Relaxed structures: P6422 TaSi2(0001) on I41/amd Sn(110)

4 cells of TaSi2(0001) on 6 of Sn(110), with [1-100] along [1-10]; the film is strained by +0.2% and +0.0% in the plane and +0.1% along its normal. The learned potential PET-MAD placed the film on the substrate, for up to three pairs of terminations. DFT then relaxed up to 6 Å on each side of the interface, with the rest of the substrate held and the rest of the film rigid, and the same atoms of each slab alone.

The interface (48 Si, 36 Sn and 24 Ta atoms), relaxed in r2SCAN+rVV10:
108
Lattice="0 8.254 0 -9.5558 0 0 0 0 38.4" pbc="T T F"
Sn -7.958 0.005 7.391
Sn -4.773 0.005 7.391
Sn -1.588 0.005 7.391
Sn -9.551 4.132 7.391
Sn -6.366 4.132 7.391
Sn -3.18 4.132 7.391
Sn -8.748 2.068 9.377
Sn -5.563 2.068 9.377
Sn -2.378 2.068 9.377
Sn -7.156 6.195 9.377
Sn -3.97 6.195 9.377
Sn -0.785 6.195 9.377
Sn -9.546 0.005 11.511
Sn -6.36 0.005 11.511
Sn -3.175 0.005 11.511
Sn -7.953 4.132 11.511
Sn -4.768 4.132 11.511
Sn -1.582 4.132 11.511
Sn -3.786 2.118 13.527
Sn -5.353 6.281 13.527
Sn -0.616 2.103 13.563
Sn -6.919 2.156 13.584
Sn -2.235 6.213 13.55
Sn -8.478 6.278 13.573
Sn -0.044 4.294 15.493
Sn -1.602 0.049 15.581
Sn -8.076 0.222 15.626
Sn -3.186 4.185 15.637
Sn -4.843 0.123 15.656
Sn -6.293 4.309 15.662
Sn -0.331 6.372 17.513
Sn -2.239 2.089 17.631
Sn -8.803 2.397 17.56
Sn -6.77 6.573 17.587
Sn -5.528 2.307 17.957
Sn -3.528 6.281 17.964
Si -5.689 0.781 20.118
Si -0.894 0.892 20.09
Si -0.944 3.614 20.067
Si -5.785 3.747 20.141
Si -8.113 5.019 20.069
Si -8.157 7.736 20.113
Si -3.378 7.852 20.094
Ta -3.326 2.238 20.218
Ta -8.091 2.254 20.22
Si -3.264 4.873 20.157
Ta -5.743 6.393 20.209
Ta -0.953 6.363 20.211
Si -9.313 1.482 22.329
Si -4.524 1.492 22.332
Si -6.919 3.015 22.343
Si -2.118 3.004 22.323
Si -6.934 5.62 22.323
Si -2.133 5.611 22.341
Si -9.299 7.137 22.33
Si -4.529 7.129 22.324
Ta -6.92 0.192 22.382
Ta -2.133 0.174 22.368
Ta -9.303 4.31 22.385
Ta -4.528 4.311 22.387
Si -8.179 0.848 24.536
Si -3.39 0.844 24.533
Ta -5.717 2.249 24.535
Ta -0.943 2.25 24.542
Si -3.261 3.647 24.535
Si -8.047 3.654 24.54
Si -5.791 4.978 24.536
Si -1.005 4.972 24.539
Ta -8.11 6.377 24.543
Ta -3.335 6.376 24.533
Si -5.657 7.78 24.536
Si -0.877 7.778 24.534
Si -5.669 0.85 26.726
Si -0.891 0.85 26.726
Ta -8.11 2.248 26.73
Ta -3.332 2.248 26.73
Si -5.776 3.652 26.728
Si -0.998 3.652 26.728
Si -8.058 4.977 26.726
Si -3.28 4.977 26.726
Ta -5.721 6.375 26.73
Ta -0.943 6.375 26.73
Si -8.165 7.779 26.728
Si -3.387 7.779 26.728
Ta -6.915 0.184 28.897
Ta -2.137 0.184 28.897
Si -9.302 1.493 28.89
Si -4.524 1.493 28.89
Si -6.916 3.003 28.89
Si -2.138 3.003 28.89
Ta -9.304 4.311 28.897
Ta -4.526 4.311 28.897
Si -6.913 5.62 28.89
Si -2.135 5.62 28.89
Si -9.305 7.13 28.89
Si -4.527 7.13 28.89
Ta -5.715 2.252 30.985
Ta -0.937 2.252 30.985
Ta -8.104 6.378 30.985
Ta -3.326 6.378 30.985
Si -8.145 0.923 31.097
Si -3.367 0.923 31.097
Si -8.067 3.594 31.092
Si -3.289 3.594 31.092
Si -5.756 5.05 31.097
Si -0.978 5.05 31.097
Si -5.678 7.721 31.092
Si -0.9 7.721 31.092

The strained slab of P6422 TaSi2(0001) alone (48 Si and 24 Ta atoms), relaxed in r2SCAN+rVV10:
72
Lattice="0 8.254 0 -9.5558 0 0 0 0 24" pbc="T T F"
Si -5.77 0.936 6.432
Si -0.992 0.936 6.432
Si -5.67 3.598 6.433
Si -0.892 3.598 6.433
Si -8.159 5.063 6.432
Si -3.381 5.063 6.432
Si -8.059 7.725 6.433
Si -3.281 7.725 6.433
Ta -8.108 2.267 6.62
Ta -3.33 2.267 6.62
Ta -5.72 6.394 6.62
Ta -0.942 6.394 6.62
Ta -6.914 0.205 8.726
Ta -2.136 0.205 8.726
Si -9.304 1.493 8.691
Si -4.526 1.493 8.691
Si -6.914 3.043 8.691
Si -2.136 3.043 8.691
Ta -9.303 4.332 8.726
Ta -4.525 4.332 8.726
Si -6.915 5.62 8.691
Si -2.137 5.62 8.691
Si -9.303 7.17 8.691
Si -4.525 7.17 8.691
Si -8.168 0.868 10.898
Si -3.39 0.868 10.898
Ta -5.72 2.268 10.902
Ta -0.942 2.268 10.902
Si -8.051 3.667 10.898
Si -3.273 3.667 10.898
Si -5.779 4.995 10.898
Si -1.001 4.995 10.898
Ta -8.109 6.395 10.902
Ta -3.331 6.395 10.902
Si -5.662 7.794 10.898
Si -0.884 7.794 10.898
Si -5.668 0.868 13.087
Si -0.89 0.868 13.087
Ta -8.109 2.266 13.091
Ta -3.331 2.266 13.091
Si -5.775 3.67 13.09
Si -0.997 3.67 13.09
Si -8.057 4.995 13.087
Si -3.279 4.995 13.087
Ta -5.72 6.393 13.091
Ta -0.942 6.393 13.091
Si -8.164 7.797 13.09
Si -3.386 7.797 13.09
Ta -6.914 0.202 15.258
Ta -2.136 0.202 15.258
Si -9.3 1.512 15.252
Si -4.522 1.512 15.252
Si -6.915 3.021 15.252
Si -2.137 3.021 15.252
Ta -9.303 4.329 15.258
Ta -4.525 4.329 15.258
Si -6.911 5.639 15.252
Si -2.133 5.639 15.252
Si -9.304 7.148 15.252
Si -4.526 7.148 15.252
Ta -5.714 2.27 17.346
Ta -0.936 2.27 17.346
Ta -8.102 6.397 17.346
Ta -3.325 6.397 17.346
Si -8.144 0.942 17.458
Si -3.366 0.942 17.458
Si -8.066 3.613 17.454
Si -3.288 3.613 17.454
Si -5.755 5.069 17.458
Si -0.977 5.069 17.458
Si -5.677 7.74 17.454
Si -0.899 7.74 17.454
